Relaxed structures: monolayer ZrSe3 on Ti(0001)

The learned potential PET-MAD placed the sheet on the contact. DFT then relaxed the sheet and the contact's outer planes.

The sheet on a slab of the contact (Se24Ti44Zr8), relaxed in r2SCAN+rVV10:
76
Lattice="7.5221 0 0 0 10.8965 0 0 0 29.372" pbc="T T F"
Ti 5.926 0.33 7.063
Ti 1.14 1.321 7.063
Ti 3.875 2.311 7.063
Ti 6.61 3.302 7.063
Ti 1.823 4.293 7.063
Ti 4.559 5.283 7.063
Ti 7.294 6.274 7.063
Ti 2.507 7.264 7.063
Ti 5.243 8.255 7.063
Ti 0.456 9.245 7.063
Ti 3.191 10.236 7.063
Ti 0 0 9.212
Ti 2.735 0.991 9.212
Ti 5.471 1.981 9.212
Ti 0.684 2.972 9.212
Ti 3.419 3.962 9.212
Ti 6.155 4.953 9.212
Ti 1.368 5.944 9.212
Ti 4.103 6.934 9.212
Ti 6.838 7.925 9.212
Ti 2.052 8.915 9.212
Ti 4.787 9.906 9.212
Ti 5.926 0.33 11.612
Ti 1.14 1.321 11.612
Ti 3.875 2.311 11.612
Ti 6.61 3.302 11.612
Ti 1.823 4.293 11.612
Ti 4.559 5.283 11.612
Ti 7.294 6.274 11.612
Ti 2.507 7.264 11.612
Ti 5.243 8.255 11.612
Ti 0.456 9.245 11.612
Ti 3.191 10.236 11.612
Ti 2.84 1.046 13.707
Ti 1.627 5.763 13.673
Ti 5.879 2.086 13.758
Ti 6.442 5.011 13.842
Ti 4.133 7.003 13.771
Ti 2.135 8.9 13.834
Ti 0.11 10.88 13.835
Ti 3.751 3.799 13.932
Ti 6.936 7.913 13.893
Ti 4.877 9.997 14.037
Ti 1.077 3.097 14.096
Se 1.261 7.102 15.545
Se 4.443 1.348 15.557
Se 1.271 1.15 15.664
Se 5.53 6.566 15.686
Se 6.688 3.634 15.933
Se 6.735 9.627 15.949
Se 2.702 4.203 16.14
Se 3.233 9.328 16.101
Zr 5.001 8.288 17.718
Zr 1.048 2.846 17.769
Zr 4.727 2.902 17.754
Zr 1.194 8.451 17.822
Se 1.001 5.735 18.647
Se 1.084 0.229 18.722
Se 4.88 0.258 18.675
Se 4.773 5.664 18.665
Se 6.663 2.989 19.648
Se 2.911 2.976 19.686
Se 3.074 8.427 19.662
Se 6.777 8.454 19.682
Zr 2.984 0.274 20.744
Zr 2.916 5.724 20.717
Zr 6.691 5.725 20.718
Zr 6.725 0.287 20.763
Se 4.797 4.446 22.243
Se 1.055 7.008 22.239
Se 4.815 6.986 22.247
Se 1.09 1.554 22.261
Se 4.837 1.557 22.275
Se 1.038 4.458 22.252
Se 1.102 9.903 22.277
Se 4.854 9.898 22.275

The sheet on a slab of the contact (Se24Ti55Zr8), relaxed in r2SCAN+rVV10:
87
Lattice="7.5221 0 0 0 10.8965 0 0 0 31.6753" pbc="T T F"
Ti 0 0 7.089
Ti 2.735 0.991 7.089
Ti 5.471 1.981 7.089
Ti 0.684 2.972 7.089
Ti 3.419 3.962 7.089
Ti 6.155 4.953 7.089
Ti 1.368 5.944 7.089
Ti 4.103 6.934 7.089
Ti 6.838 7.925 7.089
Ti 2.052 8.915 7.089
Ti 4.787 9.906 7.089
Ti 5.926 0.33 9.241
Ti 1.14 1.321 9.241
Ti 3.875 2.311 9.241
Ti 6.61 3.302 9.241
Ti 1.823 4.293 9.241
Ti 4.559 5.283 9.241
Ti 7.294 6.274 9.241
Ti 2.507 7.264 9.241
Ti 5.243 8.255 9.241
Ti 0.456 9.245 9.241
Ti 3.191 10.236 9.241
Ti 0 0 11.619
Ti 2.735 0.991 11.619
Ti 5.471 1.981 11.619
Ti 0.684 2.972 11.619
Ti 3.419 3.962 11.619
Ti 6.155 4.953 11.619
Ti 1.368 5.944 11.619
Ti 4.103 6.934 11.619
Ti 6.838 7.925 11.619
Ti 2.052 8.915 11.619
Ti 4.787 9.906 11.619
Ti 5.926 0.33 13.898
Ti 1.14 1.321 13.898
Ti 3.875 2.311 13.898
Ti 6.61 3.302 13.898
Ti 1.823 4.293 13.898
Ti 4.559 5.283 13.898
Ti 7.294 6.274 13.898
Ti 2.507 7.264 13.898
Ti 5.243 8.255 13.898
Ti 0.456 9.245 13.898
Ti 3.191 10.236 13.898
Ti 7.053 8.155 15.905
Ti 5.607 1.918 16.025
Ti 2.942 0.716 16.086
Ti 2.308 5.959 16.246
Ti 2.177 8.81 16.164
Ti 4.873 9.659 16.24
Ti 0.136 0.043 16.346
Ti 1.577 2.855 16.284
Ti 5.177 6.585 16.295
Ti 4.229 4.032 16.436
Ti 7.261 4.692 16.499
Se 7.314 2.118 17.832
Se 0.41 7.095 17.797
Se 3.662 7.672 17.842
Se 3.924 1.998 17.919
Se 1.908 10.348 18.246
Se 2.012 4.495 18.334
Se 5.624 4.9 18.44
Se 5.935 10.074 18.442
Zr 0.088 0.5 20.024
Zr 3.787 5.947 19.994
Zr 3.897 0.382 20.057
Zr 0.088 5.804 20.105
Se 0.125 8.492 20.941
Se 0.11 3.099 20.981
Se 3.852 3.064 20.983
Se 3.872 8.551 20.96
Se 1.986 0.346 21.936
Se 5.671 5.812 21.946
Se 5.762 0.34 21.952
Se 1.994 5.781 21.967
Zr 1.988 3.045 23.043
Zr 5.728 3.055 23.025
Zr 1.979 8.496 23.012
Zr 5.758 8.497 23.011
Se 0.093 1.78 24.544
Se 0.091 4.338 24.538
Se 0.104 7.221 24.535
Se 3.865 7.235 24.534
Se 0.109 9.779 24.531
Se 3.871 9.78 24.527
Se 3.868 1.77 24.551
Se 3.861 4.329 24.559
